Relaxed structures from a DFT study of Tc on Al's site in Al2O3 (R-3c)

They can include metastable forms, forms that only their symmetry keeps from distorting, and reference structures, such as a clean host or a free molecule. Many lattices were held, and may come from another functional. Learned potentials proposed many of the starting structures, and made any amorphous part.

A supercell with the defect (75 Al, 114 O and 1 Tc atoms, charge -2), relaxed in r2SCAN:
190
Lattice="4.7596 10.9917 -4.3321 7.1393 -9.6178 -4.3321 -11.8989 -1.374 -4.3321" pbc="T T T"
Al -0.005 -0.003 -11.09
Al -0.009 -2.752 -10.59
Al -2.372 1.367 -10.59
Al 2.384 1.373 -10.596
O -3.121 -5.399 -9.757
O -0.912 -4.173 -9.817
O -3.105 -2.872 -9.794
O -0.718 -1.253 -9.795
O -3.314 0.004 -9.795
O 1.477 -0.004 -9.758
O -0.689 1.296 -9.818
O 1.658 2.853 -9.751
O 1.645 -2.86 -9.748
O 4.029 -1.26 -9.747
O 6.215 0.004 -9.749
O 4.03 1.265 -9.749
O -3.105 2.854 -9.748
O -0.922 4.124 -9.747
O -3.121 5.369 -9.739
Al -4.766 -5.495 -8.895
Al 0.001 -5.493 -8.909
Al -2.379 -1.374 -8.866
Al 2.383 -1.38 -8.895
Al 7.139 -1.375 -8.91
Al -0.002 2.747 -8.909
Al -4.756 2.754 -8.895
Al 4.757 2.753 -8.908
Al -2.397 6.856 -8.903
Al -2.389 -4.161 -8.464
Al -4.788 0.028 -8.464
Al 0.039 0.011 -8.465
Al -4.758 -8.245 -8.424
Al 2.366 -4.118 -8.408
Al 4.76 0.002 -8.424
Al 9.52 0 -8.448
Al -2.376 4.108 -8.408
Al 2.375 4.122 -8.427
Al -4.759 8.246 -8.422
O -1.545 -2.769 -7.778
O -4.006 -1.399 -7.779
O -1.588 0.046 -7.779
O -3.827 -9.622 -7.596
O -6.413 -8.351 -7.591
O -1.648 -8.359 -7.584
O -4.032 -6.767 -7.581
O 0.729 -6.757 -7.58
O -6.22 -5.504 -7.585
O -1.462 -5.523 -7.599
O 3.299 -5.479 -7.562
O -4.031 -4.247 -7.586
O 0.73 -4.237 -7.575
O 5.492 -4.228 -7.577
O -6.414 -2.636 -7.575
O 3.118 -2.634 -7.585
O 7.866 -2.641 -7.594
O 0.935 -1.368 -7.586
O 5.679 -1.378 -7.591
O 10.444 -1.376 -7.606
O -6.432 -0.094 -7.599
O 3.118 -0.108 -7.58
O 7.866 -0.112 -7.606
O -4.042 1.493 -7.586
O 0.755 1.495 -7.599
O 5.487 1.497 -7.595
O 10.249 1.488 -7.606
O -6.224 2.754 -7.581
O -1.455 2.75 -7.574
O 3.303 2.752 -7.584
O 8.059 2.752 -7.594
O -4.036 4.017 -7.585
O 0.728 4.009 -7.58
O 5.487 4.018 -7.578
O -6.405 5.608 -7.592
O -1.664 5.596 -7.563
O 3.111 5.598 -7.579
O -3.843 6.87 -7.577
O -6.405 8.132 -7.594
O -1.657 8.126 -7.571
O -4.023 9.727 -7.579
O 0.906 6.839 -7.524
Al 9.519 -2.742 -6.757
Al 7.145 1.371 -6.758
Al -7.134 -6.872 -6.731
Al -2.382 -6.872 -6.737
Al 2.372 -6.855 -6.726
Al -4.677 -2.7 -6.726
Al -0.082 -2.701 -6.726
Al 4.76 -2.743 -6.731
Al -2.379 1.278 -6.726
Al -7.14 1.377 -6.737
Al 2.383 1.373 -6.737
Al -4.764 5.493 -6.731
Al -0.008 5.482 -6.726
Al 4.757 5.5 -6.739
Al -2.374 9.618 -6.739
Tc -2.38 -1.374 -6.38
Al 2.384 -9.606 -6.263
Al 0.001 -5.478 -6.268
Al 4.763 -5.495 -6.255
Al -7.124 -1.383 -6.268
Al 7.142 -1.364 -6.258
Al -9.522 2.746 -6.263
Al -0.016 2.739 -6.268
Al 4.759 2.752 -6.263
Al -2.382 6.872 -6.255
Al 2.368 6.868 -6.263
Al 7.139 6.867 -6.255
Al -4.762 -5.473 -6.245
Al 2.362 -1.388 -6.245
Al -4.738 2.739 -6.245
O 6.362 0.129 -5.485
O 4.033 -9.727 -5.421
O 1.643 -8.13 -5.402
O 6.415 -8.132 -5.417
O -0.916 -6.869 -5.419
O 3.841 -6.86 -5.404
O -3.106 -5.633 -5.41
O 1.653 -5.613 -5.408
O 6.414 -5.607 -5.414
O -5.555 -4.049 -5.407
O -0.723 -4.023 -5.414
O 4.05 -4.014 -5.407
O 1.525 -2.786 -5.407
O -8.067 -2.746 -5.407
O 6.221 -2.742 -5.416
O -10.242 -1.48 -5.402
O -5.503 -1.484 -5.413
O 4.03 -1.487 -5.415
O -7.87 0.106 -5.419
O 1.672 0.126 -5.41
O -10.438 1.373 -5.418
O -5.705 1.385 -5.41
O -0.914 1.385 -5.413
O 3.84 1.383 -5.419
O -7.877 2.634 -5.419
O 1.647 2.641 -5.42
O -3.109 2.713 -5.406
O 6.405 2.655 -5.425
O -5.486 4.233 -5.415
O -0.724 4.238 -5.408
O 4.029 4.231 -5.417
O -3.308 5.514 -5.407
O 1.46 5.488 -5.403
O 6.216 5.493 -5.415
O -0.739 6.756 -5.405
O 4.028 6.754 -5.417
O 6.418 8.347 -5.405
O 1.649 8.356 -5.42
O 3.839 9.615 -5.42
O -3.428 -2.921 -5.321
O -0.516 -1.508 -5.322
O -3.196 0.308 -5.321
Al 4.76 -8.243 -4.578
Al -2.368 -4.123 -4.577
Al 2.4 -4.13 -4.571
Al -9.513 0 -4.576
Al -4.766 -0.01 -4.577
Al -0.005 0.01 -4.577
Al 4.762 -0.002 -4.578
Al -2.382 4.143 -4.571
Al 2.378 4.117 -4.576
Al 4.761 8.243 -4.578
Al 2.378 -6.871 -4.09
Al -4.763 -2.787 -4.086
Al 0.036 -2.732 -4.086
Al 4.77 -2.738 -4.077
Al -7.137 1.378 -4.095
Al -2.412 1.397 -4.085
Al 2.382 1.37 -4.095
Al 0.002 5.494 -4.09
Al 4.758 5.495 -4.092
O 3.105 2.859 -3.251
O 3.1 5.377 -3.263
O 3.112 -5.389 -3.245
O 0.931 -4.125 -3.239
O -1.643 -2.872 -3.243
O 3.125 -2.866 -3.23
O -4.045 -1.263 -3.243
O 0.763 -1.26 -3.191
O -6.226 0.003 -3.247
O -1.45 0.013 -3.243
O 3.303 0 -3.249
O -4.049 1.292 -3.191
O 0.736 1.269 -3.247
O -1.652 2.869 -3.239
O 0.917 4.117 -3.247
Al -2.379 -1.374 -2.449
Al 2.396 -1.374 -2.394
Al -0.002 2.743 -2.407
Al 0.008 -0.009 -1.931
